Relaxed point defects in Ba3Ga4O9 (P-1)

Each is one defect in a periodic cell, named by the atoms that it adds and removes. Nearby atoms may have rearranged, and its site needn't be the most stable one. Unless it was free, the lattice is the bulk crystal's, which may come from another functional.

O in place of one Ga atom (Ba18Ga23O55, charge -2, atomic moments summing to 0.8 μB), loosely relaxed in r2SCAN:
96
Lattice="-9.3539 -7.9645 -0.0054 0.4341 -7.918 9.565 -1.9652 8.0003 9.5777" pbc="T T T"
Ga -2.701 -1.411 1.654
Ba -8.332 -7.585 1.813
O -6.15 -6.032 1.903
Ga -2.688 -4.337 2.489
O -8.641 -9.674 3.41
O -4.185 -3.78 3.404
O -3.031 -1.002 3.435
O -9.181 -5.912 3.698
Ga -4.445 -2.075 4.162
Ba -5.49 -6.11 4.517
Ba -3.147 1.592 4.475
Ga -1.842 -5.738 5.176
Ba -7.983 -1.934 5.193
Ba -1.09 -1.748 5.197
Ga -9.071 -5.931 5.538
O -6.01 -3.689 5.729
O -3.882 -1.778 5.914
O -7.124 -10.307 5.97
O -2.114 -4.131 6.132
O -1.13 0.913 6.128
O -7.486 -6.536 6.153
O -9.314 -4.185 6.208
O -4.984 1.702 6.223
O -5.092 -4.399 6.614
Ga -3.566 -3.33 6.879
Ga -1.463 4.378 7.107
O -7.467 -1.902 7.788
O -0.559 -1.926 7.801
Ba -5.275 -0.4 7.821
O -2.472 3 7.801
Ba -7.673 -8.482 7.852
Ga -1.6 1.382 7.891
Ba -0.249 -4.529 8.036
Ba -7.261 -4.588 8.05
Ba -4.983 3.677 8.222
O -5.696 -10.525 8.519
O -9.658 0.234 8.543
O -5.321 -7.603 8.628
O -2.235 -6.206 8.554
O -3.39 -2.705 8.614
O -10.4 -2.567 8.579
Ga -4.341 -9.159 8.656
O -9.3 -6.394 8.703
O -2.705 0.176 8.75
O -6.943 1.73 8.675
Ga -8.912 -1.474 8.777
Ga -1.931 -1.515 8.897
Ga -1.927 -6.427 10.35
O -3.942 -9.462 10.458
O -1.104 -8.107 10.482
Ga -8.943 -6.609 10.506
Ga -6.682 1.459 10.501
O -0.442 -5.288 10.624
O -8.663 -1.702 10.598
O -7.513 -5.406 10.686
O -1.567 -1.733 10.703
O -5.951 -0.257 10.661
O -5.138 2.462 10.739
O -8.18 -8.302 10.771
O -3.869 4.953 10.998
Ba -5.844 -11.317 11.132
Ba -10.681 -3.63 11.104
Ba -3.607 -3.517 11.165
Ba -5.541 -7.444 11.366
O -3.289 -6.087 11.488
Ga -7.079 -1.445 11.491
Ga -9.337 -9.461 11.622
O -10.342 -6.254 11.568
Ba -3.337 0.507 11.672
O -6.114 -2.998 11.767
O -8.352 -11.015 11.965
Ga -7.141 -4.448 12.238
Ga -9.476 -12.458 12.259
O -5.635 -9.427 13.137
O -8.69 -3.904 13.075
O -1.663 -3.938 13.119
O -3.474 -1.692 13.094
O -3.255 2.983 13.068
O -6.146 -5.639 13.244
O -7.661 -0.947 13.212
O -9.851 -9.005 13.384
Ga -9.007 -2.159 13.707
Ga -1.907 -2.222 13.837
Ba -9.668 -6.234 14.111
O -5.048 1.011 14.308
Ba -5.436 -1.573 14.637
Ga -6.158 -5.748 15.087
O -7.48 -7.014 15.594
O -2.313 1.606 15.608
O -6.479 -4.009 15.714
O -2.084 -2.411 15.66
Ga -8.032 -3.467 16.544
O -9.048 -4.954 16.96
O -4.898 -1.631 17.202
Ga -8.074 -6.489 17.309
Ba -2.611 -0.373 17.322

O in place of one Ga atom (Ba18Ga23O55, charge -4, atomic moments summing to 0.9 μB), relaxed in r2SCAN:
96
Lattice="-9.3539 -7.9645 -0.0054 0.4341 -7.918 9.565 -1.9652 8.0003 9.5777" pbc="T T T"
O -1.291 0.06 1.376
O -1.846 -2.856 1.496
Ga -2.731 -1.201 1.523
Ba -8.197 -7.586 1.94
O -6.065 -6.017 1.93
Ga -2.723 -4.197 2.421
O -3.221 -0.808 3.323
O -4.203 -3.74 3.423
O -8.621 -9.669 3.512
O -9.076 -5.691 3.599
Ga -4.506 -1.977 4.024
Ba -3.187 1.711 4.436
Ba -5.402 -5.989 4.584
Ga -1.869 -5.67 5.15
Ba -1.281 -1.73 5.066
Ga -9.074 -5.834 5.433
O -4.004 -1.769 5.808
O -7.01 -10.322 6.001
O -7.493 -6.443 6.041
O -1.113 0.972 5.989
O -9.276 -4.104 6.142
O -2.195 -4.083 6.103
O -5.074 1.607 6.122
O -5.253 -4.325 6.585
Ga -3.761 -3.373 6.796
Ga -1.437 4.471 7.028
O -2.564 3.071 7.442
Ba -7.779 -8.415 7.695
O -7.541 -1.882 7.686
O -0.672 -1.867 7.663
Ba -5.317 -0.441 7.748
Ga -1.656 1.479 7.73
Ba -7.254 -4.54 8.009
Ba -0.273 -4.454 7.986
Ba -5.114 3.628 8.136
O -5.469 -10.873 8.541
O -3.489 -2.592 8.511
O -5.578 -7.974 8.644
O -9.399 -6.269 8.606
O -2.088 -6.111 8.568
O -10.378 -2.673 8.62
O -9.705 0.201 8.582
O -2.777 0.29 8.583
Ga -4.282 -9.26 8.727
O -6.98 1.631 8.66
Ga -8.945 -1.5 8.762
Ga -2.031 -1.423 8.755
O -2.988 -7.97 9.617
Ga -8.978 -6.5 10.4
Ga -1.952 -6.381 10.401
O -3.996 -9.883 10.549
Ga -6.637 1.472 10.491
O -8.233 -8.191 10.622
O -7.535 -5.316 10.585
O -0.634 -4.967 10.588
O -8.599 -1.726 10.57
O -1.647 -1.545 10.58
O -5.9 -0.247 10.69
O -5.115 2.536 10.687
Ba -5.97 -11.371 11.094
Ba -10.69 -3.553 11.141
Ba -3.565 -3.396 11.097
Ba -5.429 -7.494 11.187
Ga -9.407 -9.297 11.491
O -10.356 -6.15 11.503
O -3.332 -5.861 11.525
Ga -7.038 -1.451 11.498
Ba -3.341 0.598 11.676
O -6.088 -3.011 11.824
O -8.442 -10.824 11.929
Ga -9.531 -12.295 12.221
Ga -7.157 -4.471 12.193
O -8.688 -3.88 13.042
O -3.302 3.074 13.034
O -5.78 -9.501 13.13
O -6.356 -5.827 13.146
O -3.502 -1.609 13.099
O -9.928 -8.792 13.236
O -1.658 -3.794 13.201
O -7.68 -0.925 13.185
Ga -8.974 -2.167 13.749
Ga -1.903 -2.049 13.817
Ba -9.705 -6.16 14.089
O -5.028 1.032 14.272
Ba -5.493 -1.542 14.627
Ba -7.747 -9.708 14.66
Ga -6.244 -5.855 14.982
O -7.572 -7.077 15.575
O -6.514 -4.103 15.552
O -1.782 -2.07 15.646
O -2.348 1.65 15.573
Ga -7.984 -3.559 16.535
O -9.082 -5.015 16.896
O -4.927 -1.794 17.095
Ga -8.132 -6.546 17.302
Ba -2.766 -0.287 17.436

Ba in place of one O atom (Ba19Ga24O53, charge +2), loosely relaxed in r2SCAN:
96
Lattice="-9.3539 -7.9645 -0.0054 0.4341 -7.918 9.565 -1.9652 8.0003 9.5777" pbc="T T T"
Ga -2.86 -1.385 1.621
O -6.195 -6.029 1.886
O -1.826 -2.904 2.049
Ba -8.444 -7.866 2.264
Ga -2.835 -4.333 2.62
O -3.288 -0.827 3.432
O -9.02 -5.676 3.568
O -4.318 -3.729 3.58
O -8.565 -9.828 3.763
Ga -4.56 -1.946 4.216
Ba -5.457 -6.171 4.477
Ba -1.308 -1.659 5.108
Ga -1.981 -5.843 5.343
Ga -8.982 -5.777 5.428
O -3.35 -7.001 5.912
O -1.021 1.012 5.916
O -2.281 -4.083 5.985
O -4.52 -2.103 6.029
O -6.551 -10.105 6.09
O -7.374 -6.34 6.054
O -9.165 -4.048 6.124
O -4.994 1.555 6.137
Ga -3.752 -3.506 6.957
Ga -1.343 4.519 6.987
O -4.809 -4.954 7.378
O -2.416 3.088 7.41
O -0.456 -1.772 7.604
Ga -3.862 -6.538 7.679
O -7.531 -1.734 7.722
Ga -1.511 1.495 7.675
Ba -7.549 -8.342 7.752
Ba -0.506 -4.34 7.791
Ba -5.256 -0.379 7.854
Ba -7.284 -4.398 8.087
Ba -4.888 3.521 8.102
O -2.251 -6.243 8.533
O -3.222 -2.649 8.518
O -2.634 0.29 8.519
O -4.892 -7.777 8.588
O -9.261 -6.245 8.573
O -10.373 -2.541 8.578
O -7.048 1.735 8.609
Ga -1.836 -1.389 8.716
O -5.415 -10.724 8.763
Ga -8.95 -1.355 8.774
Ga -3.968 -9.403 8.982
Ba -7.418 -13.183 9.79
Ga -8.945 -6.489 10.385
Ga -1.931 -6.419 10.354
Ga -6.697 1.557 10.436
O -0.511 -5.199 10.537
O -1.507 -1.612 10.524
O -8.12 -8.168 10.564
O -1.102 -8.075 10.63
O -7.479 -5.335 10.642
O -8.687 -1.538 10.599
O -5.351 2.807 10.647
O -5.922 -0.106 10.685
Ba -10.632 -3.517 11.102
Ba -3.585 -3.378 11.09
Ba -5.547 -7.305 11.341
Ba -5.64 -11.09 11.352
Ga -9.244 -9.376 11.38
O -10.362 -6.08 11.426
O -3.325 -5.963 11.392
Ba -3.239 0.485 11.352
Ga -7.065 -1.326 11.468
O -8.308 -11.004 11.563
O -6.103 -2.88 11.651
Ga -9.497 -12.309 12.172
Ga -7.068 -4.354 12.17
O -1.636 -3.749 13.033
O -5.736 -9.323 13.11
O -9.74 -8.882 13.119
O -5.936 -5.463 13.135
O -8.585 -3.881 13.101
O -3.446 -1.463 13.092
O -3.868 2.359 13.098
O -7.641 -0.861 13.196
Ga -1.825 -1.997 13.704
Ga -8.822 -2.191 13.863
Ba -9.765 -6.185 13.977
Ba -2.725 -6.095 13.987
Ba -7.707 -9.625 14.711
Ba -5.419 -1.658 14.711
Ga -6.084 -5.745 14.944
O -7.514 -6.946 15.327
O -1.666 -2.063 15.531
O -2.334 1.69 15.617
O -6.314 -4.063 15.725
Ga -7.779 -3.46 16.655
O -8.976 -4.888 16.866
Ga -8.021 -6.532 17.034
O -4.714 -1.797 17.264
Ba -2.53 -0.359 17.332
O -9.234 -7.541 18.033

Ba in place of one O atom (Ba19Ga24O53, charge +4), loosely relaxed in r2SCAN:
96
Lattice="-9.3539 -7.9645 -0.0054 0.4341 -7.918 9.565 -1.9652 8.0003 9.5777" pbc="T T T"
O -1.673 -0.235 1.298
O -6.144 -6.222 1.74
Ba -8.384 -7.557 1.823
Ga -2.84 -1.526 1.878
O -4.448 -4.095 3.274
O -8.503 -9.525 3.543
O -8.824 -5.573 3.613
O -3.21 -1.449 3.78
Ba -5.625 -6.379 4.323
Ga -3.886 -2.988 4.599
Ba -2.957 2.193 4.675
Ba -0.935 -1.539 5.219
Ga -2.025 -5.656 5.332
Ga -8.92 -5.779 5.446
O -5.159 1.242 5.649
O -2.694 -3.873 5.842
O -3.406 -6.803 5.851
O -0.976 1.026 5.94
O -6.738 -10.135 6.022
O -5.066 -2.59 5.967
O -9.296 -4.079 6.148
O -7.346 -6.307 6.159
Ga -1.441 4.527 7.042
Ga -3.971 -3.535 7.246
O -2.544 3.067 7.306
Ga -3.787 -6.558 7.638
O -0.462 -1.914 7.713
O -7.628 -1.747 7.662
Ga -1.546 1.519 7.688
Ba -7.631 -8.376 7.763
Ba -5.321 -0.461 7.759
O -4.78 -4.996 7.993
Ba -7.403 -4.313 8.015
O -4.978 -7.843 8.221
Ba -0.203 -4.459 8.209
Ba -4.991 3.536 8.182
O -2.668 0.279 8.44
O -6.958 1.6 8.487
O -5.417 -10.769 8.569
O -9.315 -6.257 8.567
O -10.423 -2.587 8.619
O -3.381 -2.472 8.588
O -9.749 0.292 8.575
Ga -1.851 -1.374 8.731
Ga -4.175 -9.41 8.822
O -2.344 -6.338 8.773
Ga -8.974 -1.399 8.815
Ba -5.56 -6.46 10.341
Ga -6.711 1.276 10.303
Ga -9.05 -6.412 10.397
O -1.477 -1.567 10.536
O -5.884 -0.381 10.521
O -5.193 2.345 10.525
O -8.069 -8.017 10.642
Ga -2.005 -6.482 10.609
O -7.754 -5.066 10.553
O -8.627 -1.669 10.604
O -4.135 -9.256 10.718
O -0.597 -5.248 10.745
Ba -5.949 -11.627 10.927
Ba -10.681 -3.445 11.14
Ba -3.497 -3.325 11.167
O -4.004 4.86 11.177
Ba -3.255 0.474 11.339
Ga -9.241 -9.227 11.432
O -10.459 -6.05 11.441
Ga -6.987 -1.524 11.441
O -3.428 -6.171 11.74
O -8.269 -10.789 11.818
O -6.05 -3.099 11.784
Ga -4.829 3.416 11.947
Ga -9.37 -12.243 12.22
Ga -7.263 -4.413 12.225
O -6.439 -5.876 13.035
O -9.859 -8.701 13.128
O -1.536 -3.635 13.061
O -3.511 -1.499 13.141
O -3.72 2.51 13.109
Ba -5.074 -8.18 13.16
O -8.725 -3.852 13.163
O -7.469 -0.967 13.176
Ga -1.851 -1.905 13.726
Ga -8.865 -2.088 13.761
Ba -9.906 -6.108 14.046
Ba -8.053 -9.679 14.813
Ba -5.44 -1.645 14.788
Ga -6.339 -5.819 14.917
O -7.715 -6.987 15.456
O -6.371 -4.119 15.634
O -1.557 -1.963 15.552
O -2.483 1.91 15.785
Ga -7.91 -3.515 16.525
O -9.048 -4.882 16.997
Ga -8.169 -6.502 17.228
O -4.67 -1.788 17.416
Ba -2.538 -0.311 17.434

Ba in place of one O atom (Ba19Ga24O53, charge +3, atomic moments summing to 0.4 μB), loosely relaxed in r2SCAN:
96
Lattice="-9.3539 -7.9645 -0.0054 0.4341 -7.918 9.565 -1.9652 8.0003 9.5777" pbc="T T T"
O -1.66 -0.253 1.284
Ba -8.394 -7.551 1.811
O -6.154 -6.191 1.766
Ga -2.826 -1.555 1.844
O -4.363 -4.239 3.301
O -8.532 -9.538 3.538
O -8.898 -5.605 3.607
O -3.178 -1.521 3.745
Ba -5.638 -6.405 4.337
Ga -4.005 -2.998 4.581
Ba -0.971 -1.553 5.225
Ga -2.003 -5.638 5.322
Ga -8.945 -5.778 5.441
O -3.376 -6.813 5.831
O -2.708 -3.878 5.807
O -5.132 1.382 5.803
O -0.996 1.016 5.942
O -6.793 -10.141 6.024
O -9.302 -4.066 6.127
O -5.036 -2.541 6.057
O -7.373 -6.312 6.153
Ga -1.435 4.54 7.038
Ga -3.941 -3.536 7.248
O -2.528 3.072 7.326
Ga -3.786 -6.562 7.618
O -0.465 -1.913 7.712
O -7.619 -1.743 7.677
Ga -1.55 1.514 7.691
Ba -7.642 -8.386 7.767
Ba -5.322 -0.426 7.815
O -4.774 -5.003 7.978
Ba -7.399 -4.308 7.995
O -4.993 -7.847 8.17
Ba -0.18 -4.456 8.226
Ba -4.986 3.523 8.181
O -2.666 0.273 8.451
O -6.978 1.617 8.516
O -5.482 -10.735 8.605
O -9.318 -6.233 8.561
O -10.429 -2.576 8.617
O -3.351 -2.503 8.616
O -9.76 0.298 8.583
O -2.335 -6.374 8.748
Ga -1.849 -1.381 8.741
Ga -4.195 -9.409 8.8
Ga -8.98 -1.392 8.808
Ba -5.565 -6.548 10.337
Ga -6.715 1.313 10.334
Ga -9.047 -6.408 10.389
O -7.722 -5.086 10.547
O -1.504 -1.546 10.548
O -5.91 -0.366 10.541
O -5.144 2.308 10.52
O -8.099 -8.026 10.596
Ga -2.005 -6.507 10.585
O -8.643 -1.673 10.602
O -4.107 -9.206 10.686
O -0.582 -5.304 10.709
Ba -5.912 -11.526 11.049
Ba -10.683 -3.456 11.132
O -3.999 4.832 11.104
Ba -3.527 -3.347 11.16
Ba -3.245 0.461 11.339
Ga -9.243 -9.241 11.413
O -10.449 -6.048 11.44
Ga -7.01 -1.516 11.446
O -8.34 -10.848 11.653
O -3.41 -6.13 11.713
O -6.065 -3.081 11.792
Ga -4.76 3.383 11.944
Ga -9.39 -12.27 12.17
Ga -7.26 -4.412 12.222
O -1.543 -3.636 13.021
O -9.821 -8.736 13.137
O -6.418 -5.832 13.07
O -8.736 -3.856 13.149
O -3.504 -1.502 13.123
O -3.604 2.526 13.107
Ba -4.921 -8.043 13.247
O -7.496 -0.978 13.185
Ga -1.842 -1.914 13.712
Ga -8.894 -2.098 13.763
Ba -9.909 -6.118 14.052
Ba -2.517 -5.662 14.269
Ba -7.931 -9.686 14.772
Ba -5.43 -1.651 14.783
Ga -6.336 -5.784 14.953
O -7.701 -6.969 15.481
O -1.682 -2.015 15.549
O -6.408 -4.077 15.66
O -2.47 1.928 15.802
Ga -7.941 -3.489 16.56
O -9.065 -4.88 16.982
Ga -8.18 -6.489 17.246
O -4.689 -1.797 17.4
Ba -2.536 -0.323 17.423

Ga in place of one O atom (Ba18Ga25O53, charge +1), loosely relaxed in r2SCAN:
96
Lattice="-9.3539 -7.9645 -0.0054 0.4341 -7.918 9.565 -1.9652 8.0003 9.5777" pbc="T T T"
Ba -8.409 -7.525 1.845
O -6.188 -6.127 1.812
Ga -2.882 -1.242 1.977
O -1.988 -2.833 2.303
Ga -2.927 -4.372 2.705
O -4.527 -4.03 3.528
O -9.171 -5.685 3.578
O -3.313 -0.455 3.626
O -8.594 -9.513 3.661
Ba -5.534 -6.394 4.428
Ga -5.019 -0.719 4.422
Ga -5.629 -3.18 4.821
Ba -1.367 -1.671 5.076
Ga -9.023 -5.841 5.406
Ga -1.876 -5.806 5.413
O -5.119 0.905 5.581
O -3.279 -6.985 5.878
O -4.327 -2.13 5.889
O -1.081 0.973 5.924
O -6.518 -10.185 5.982
O -7.447 -6.469 6.038
O -9.291 -4.137 6.151
O -2.1 -4.09 6.156
Ga -3.598 -3.481 7.012
Ga -1.438 4.478 7.007
O -2.589 3.053 7.291
O -4.737 -4.889 7.353
Ga -3.817 -6.486 7.61
O -0.51 -1.828 7.628
Ga -1.598 1.494 7.647
Ba -7.652 -8.434 7.689
O -7.577 -1.868 7.726
Ba -7.278 -4.477 7.924
Ba -5.324 -0.536 7.912
Ba -0.158 -4.427 8.017
Ba -4.978 3.572 8.229
O -4.979 -7.715 8.377
O -9.342 -6.253 8.511
O -2.713 0.312 8.516
O -5.399 -10.763 8.553
O -2.258 -6.221 8.558
O -10.469 -2.609 8.605
O -3.353 -2.517 8.562
O -9.703 0.245 8.589
O -6.912 1.631 8.58
Ga -4.165 -9.368 8.738
Ga -1.872 -1.36 8.714
Ga -8.978 -1.475 8.801
Ga -9.009 -6.396 10.326
Ga -1.955 -6.34 10.388
Ga -6.682 1.471 10.429
O -8.178 -8.08 10.536
O -7.548 -5.228 10.51
O -1.543 -1.54 10.524
O -4.021 -9.419 10.6
O -1.251 -8.057 10.647
O -0.47 -5.198 10.559
O -8.664 -1.664 10.612
O -5.895 -0.218 10.66
O -5.258 2.676 10.703
Ba -5.871 -11.453 11.076
Ba -5.579 -7.195 11.092
Ba -3.606 -3.288 11.082
Ba -10.773 -3.393 11.201
Ga -9.303 -9.253 11.404
O -10.394 -5.973 11.397
O -3.371 -5.846 11.406
Ba -3.236 0.57 11.398
Ga -7.046 -1.421 11.463
O -8.324 -10.801 11.775
O -6.104 -2.98 11.818
Ga -9.444 -12.239 12.119
Ga -7.253 -4.383 12.143
O -1.613 -3.612 12.944
O -8.759 -3.781 13.027
O -9.896 -8.694 13.098
O -6.526 -5.784 13.108
O -3.53 -1.437 13.118
O -7.565 -0.898 13.177
O -3.748 2.475 13.169
Ga -1.885 -1.916 13.691
Ga -8.921 -2.066 13.768
Ba -9.728 -6.116 14.002
Ba -2.575 -5.861 14.001
Ba -5.458 -1.724 14.715
Ba -8.009 -9.656 14.774
Ga -6.253 -6.026 14.901
O -1.615 -2.042 15.513
O -7.653 -7.072 15.558
O -6.237 -4.316 15.694
O -2.255 1.641 15.679
Ga -7.781 -3.59 16.521
O -8.978 -4.919 16.93
Ga -8.119 -6.523 17.292
O -4.699 -1.798 17.294
Ba -2.528 -0.332 17.376

Ga in place of one O atom (Ba18Ga25O53, charge +3), loosely relaxed in r2SCAN:
96
Lattice="-9.3539 -7.9645 -0.0054 0.4341 -7.918 9.565 -1.9652 8.0003 9.5777" pbc="T T T"
Ba -8.347 -7.556 1.841
O -6.156 -6.101 1.807
O -1.883 -2.93 1.962
Ga -2.854 -1.394 1.988
Ga -2.812 -4.4 2.558
O -4.358 -3.925 3.435
O -8.604 -9.599 3.5
O -9.102 -5.717 3.573
O -3.374 -0.998 3.762
Ba -5.537 -6.222 4.337
Ga -4.699 -2.294 4.281
Ba -3.106 1.803 4.604
Ba -1.14 -1.755 5.145
Ga -1.869 -5.726 5.342
Ga -8.984 -5.786 5.414
O -3.281 -7.002 5.532
O -6.839 -10.112 5.96
O -0.964 0.958 5.984
O -7.352 -6.222 6.097
O -9.255 -4.051 6.087
O -4.92 -2.67 6.1
O -2.277 -4.115 6.206
O -5.014 1.645 6.172
Ga -1.422 4.466 6.965
Ga -3.322 -7.499 7.244
Ga -3.768 -3.637 7.172
O -2.483 3.017 7.353
Ba -7.661 -8.314 7.726
O -7.514 -1.81 7.716
O -0.459 -1.833 7.683
Ga -1.508 1.482 7.719
Ba -5.28 -0.447 7.781
Ba -7.371 -4.367 8.055
Ba -0.201 -4.403 8.071
Ba -4.92 3.545 8.122
O -4.902 -7.465 8.336
O -2.352 -6.392 8.416
O -10.388 -2.557 8.52
O -9.644 0.304 8.541
O -2.651 0.297 8.522
O -5.737 -10.45 8.566
O -9.276 -6.2 8.615
O -3.346 -2.492 8.554
O -6.922 1.748 8.567
Ga -1.849 -1.374 8.741
Ga -4.375 -9.292 8.845
Ga -4.212 -5.636 8.825
Ga -8.91 -1.409 8.766
Ga -1.998 -6.461 10.309
Ga -8.931 -6.458 10.423
Ga -6.67 1.497 10.385
O -4.013 -9.419 10.608
O -8.164 -8.162 10.64
O -7.42 -5.355 10.637
O -0.714 -5.205 10.584
O -8.666 -1.666 10.571
O -1.568 -1.533 10.562
O -5.906 -0.202 10.58
O -5.168 2.598 10.63
O -3.746 -5.9 10.657
O -1.301 -8.064 10.766
Ba -5.985 -11.431 11.104
Ba -10.669 -3.487 11.119
Ba -3.601 -3.218 11.124
Ga -7.063 -1.358 11.414
Ba -3.231 0.6 11.36
Ga -9.335 -9.329 11.469
O -10.327 -6.061 11.475
Ba -5.742 -7.52 11.639
O -8.464 -10.945 11.711
O -6.094 -2.892 11.782
Ga -9.561 -12.332 12.183
Ga -7.108 -4.376 12.185
O -5.837 -9.633 13.144
O -8.636 -3.83 13.072
O -1.744 -3.8 13.061
O -3.469 -1.429 13.057
O -7.612 -0.847 13.142
O -3.564 2.616 13.139
O -9.843 -8.858 13.227
O -6.029 -5.475 13.238
Ga -8.935 -2.08 13.702
Ga -1.9 -2.028 13.745
Ba -9.79 -6.138 14.038
Ba -5.507 -1.878 14.43
Ba -7.749 -9.646 14.746
Ga -6.181 -5.72 15.066
O -7.59 -6.892 15.493
O -1.97 -2.205 15.577
O -2.343 1.632 15.739
O -6.404 -4.001 15.821
Ga -7.996 -3.41 16.553
O -9.05 -4.845 16.996
O -4.949 -1.298 17.168
Ga -8.089 -6.413 17.253
Ba -2.269 -0.394 17.378

Ga in place of one O atom (Ba18Ga25O53, charge +5), relaxed in r2SCAN:
96
Lattice="-9.3539 -7.9645 -0.0054 0.4341 -7.918 9.565 -1.9652 8.0003 9.5777" pbc="T T T"
O -1.708 -0.288 1.629
O -6.145 -6.227 1.76
Ba -8.339 -7.608 1.881
Ga -3.06 -1.467 1.993
O -2.095 -2.944 2.473
Ga -3.007 -4.54 2.563
O -4.66 -4.006 3.326
O -8.458 -9.675 3.622
O -8.979 -5.62 3.614
O -3.998 -1.07 3.744
Ba -5.557 -6.414 4.351
Ga -4.272 -2.795 4.606
Ba -1.155 -1.463 4.992
Ba -8.068 -1.798 5.133
Ga -2.114 -5.56 5.376
Ga -8.922 -5.688 5.453
O -4.972 1.176 5.506
O -2.887 -3.736 5.687
O -6.55 -10.157 6.004
O -3.391 -6.78 5.968
O -0.968 1.103 5.98
O -7.329 -6.184 6.126
O -9.345 -3.962 6.106
O -5.318 -2.663 6.1
Ga -1.432 4.629 7.109
Ga -4.022 -3.559 7.218
Ba -7.722 -8.352 7.546
O -0.553 -1.903 7.501
O -2.46 3.128 7.539
Ga -3.865 -6.591 7.73
O -7.67 -1.723 7.657
Ba -5.32 -0.479 7.768
Ga -1.505 1.539 7.754
O -5.069 -7.946 8.115
O -4.753 -4.994 8.08
Ba -7.352 -4.307 8.082
Ba -0.065 -4.379 8.216
Ba -4.997 3.571 8.162
O -2.665 0.303 8.443
O -5.216 -10.974 8.469
O -3.418 -2.431 8.506
O -6.903 1.601 8.476
O -9.266 -6.208 8.606
O -10.537 -2.406 8.647
Ga -1.861 -1.372 8.637
O -9.738 0.354 8.604
Ga -4.15 -9.473 8.653
Ga -8.99 -1.352 8.821
O -2.483 -6.572 8.961
Ga -6.69 1.348 10.319
Ga -9.033 -6.436 10.429
O -1.478 -1.586 10.442
O -4.134 -9.369 10.537
Ba -5.685 -7.042 10.465
O -5.874 -0.322 10.527
O -8.148 -8.098 10.553
O -7.582 -5.246 10.603
O -8.597 -1.747 10.587
O -5.284 2.599 10.562
Ga -1.984 -6.581 10.732
O -0.639 -5.319 10.687
Ba -5.907 -11.61 10.851
Ba -3.505 -3.345 11.031
Ba -10.74 -3.42 11.184
Ba -3.266 0.522 11.275
Ga -9.264 -9.31 11.395
Ga -6.96 -1.521 11.426
O -10.419 -6.011 11.491
O -8.267 -10.878 11.619
O -5.99 -3.092 11.801
O -3.396 -6.301 12.018
Ga -9.364 -12.278 12.113
Ga -7.083 -4.507 12.203
O -1.527 -3.555 12.826
O -6.083 -6.115 13.008
O -3.446 -1.435 13.004
O -7.462 -0.992 13.148
O -3.986 2.297 13.143
O -9.717 -8.803 13.172
O -8.522 -3.998 13.212
Ga -4.335 -7.229 13.315
Ga -1.823 -1.897 13.664
Ga -8.775 -2.199 13.762
Ba -9.901 -6.151 14.098
Ba -2.336 -5.198 14.51
Ba -5.332 -1.634 14.696
Ga -6.275 -5.945 14.888
O -7.613 -7.067 15.463
O -6.236 -4.232 15.521
O -2.004 -2.259 15.486
O -2.53 2.104 15.807
Ga -7.79 -3.603 16.421
O -8.99 -4.935 16.834
Ga -8.116 -6.523 17.224
O -4.599 -1.784 17.315
Ba -2.558 -0.246 17.335

Ga in place of one O atom (Ba18Ga25O53, charge -1), loosely relaxed in r2SCAN:
96
Lattice="-9.3539 -7.9645 -0.0054 0.4341 -7.918 9.565 -1.9652 8.0003 9.5777" pbc="T T T"
O -1.47 -0.273 0.991
Ba -8.284 -7.5 1.781
Ga -2.619 -1.47 1.779
O -6.103 -6.019 1.878
O -1.772 -3.073 2.207
Ga -2.945 -4.439 2.615
O -3.135 -0.769 3.411
O -8.564 -9.511 3.465
O -4.404 -3.703 3.505
O -8.978 -5.735 3.609
Ga -4.487 -1.889 4.07
Ba -5.464 -6.151 4.466
Ba -3.125 1.712 4.507
Ba -1.142 -1.689 5.126
Ga -2.075 -5.913 5.406
Ga -8.986 -5.846 5.441
O -3.893 -1.724 5.819
O -2.111 -4.093 5.86
O -6.781 -10.076 5.976
O -9.314 -4.094 6.03
O -0.99 0.928 5.984
O -3.469 -6.975 6.08
O -5.095 1.563 6.071
O -7.375 -6.279 6.167
Ga -3.753 -3.46 6.53
Ga -1.458 4.399 6.973
O -2.495 2.941 7.434
O -7.622 -1.778 7.553
O -0.377 -1.845 7.705
Ba -5.339 -0.514 7.731
Ga -1.597 1.339 7.718
Ba -7.573 -8.351 7.819
Ga -3.945 -6.349 7.882
Ba -0.373 -4.495 7.996
Ba -5.004 3.46 8.025
Ba -7.664 -4.384 8.126
Ga -4.759 -4.08 8.548
O -2.92 -3.051 8.502
O -10.309 -2.707 8.544
O -2.715 0.087 8.498
O -9.764 0.272 8.496
O -5.628 -10.658 8.551
O -4.99 -7.799 8.556
O -2.185 -6.432 8.612
O -7.03 1.645 8.563
Ga -4.185 -9.448 8.702
O -9.403 -6.384 8.676
Ga -1.828 -1.558 8.747
Ga -8.96 -1.401 8.693
Ga -1.863 -6.484 10.422
Ga -6.692 1.513 10.385
O -3.812 -9.65 10.513
Ga -9.07 -6.488 10.5
O -8.576 -1.633 10.497
O -0.422 -5.291 10.621
O -1.564 -1.61 10.592
O -5.899 -0.177 10.596
O -5.278 2.723 10.568
O -8.194 -8.123 10.736
O -7.739 -5.194 10.663
Ba -5.885 -11.338 11.116
Ba -10.602 -3.438 11.115
Ba -5.474 -7.39 11.288
Ba -3.562 -3.423 11.269
Ba -3.309 0.453 11.37
Ga -9.341 -9.345 11.505
O -10.499 -6.057 11.526
O -3.235 -6.027 11.507
Ga -7.012 -1.372 11.452
O -8.381 -10.895 11.849
O -6.103 -2.901 11.958
Ga -9.453 -12.361 12.208
Ga -7.2 -4.355 12.224
O -5.72 -9.34 13.104
O -6.283 -5.678 13.125
O -8.725 -3.775 13.109
O -1.614 -3.802 13.101
O -3.508 -1.508 13.134
O -7.609 -0.779 13.142
O -9.897 -8.826 13.233
O -4.337 2.09 13.153
Ga -8.925 -2.006 13.725
Ga -1.9 -2.056 13.773
Ba -9.776 -6.146 14.074
Ba -7.746 -9.647 14.589
Ba -5.501 -1.627 14.701
Ga -6.253 -5.812 14.96
O -7.645 -6.98 15.479
O -6.485 -4.072 15.639
O -1.917 -2.231 15.593
O -2.405 1.548 15.567
Ga -8.004 -3.474 16.515
O -9.127 -4.901 16.855
Ga -8.183 -6.468 17.211
O -4.758 -1.894 17.22
Ba -2.597 -0.401 17.336
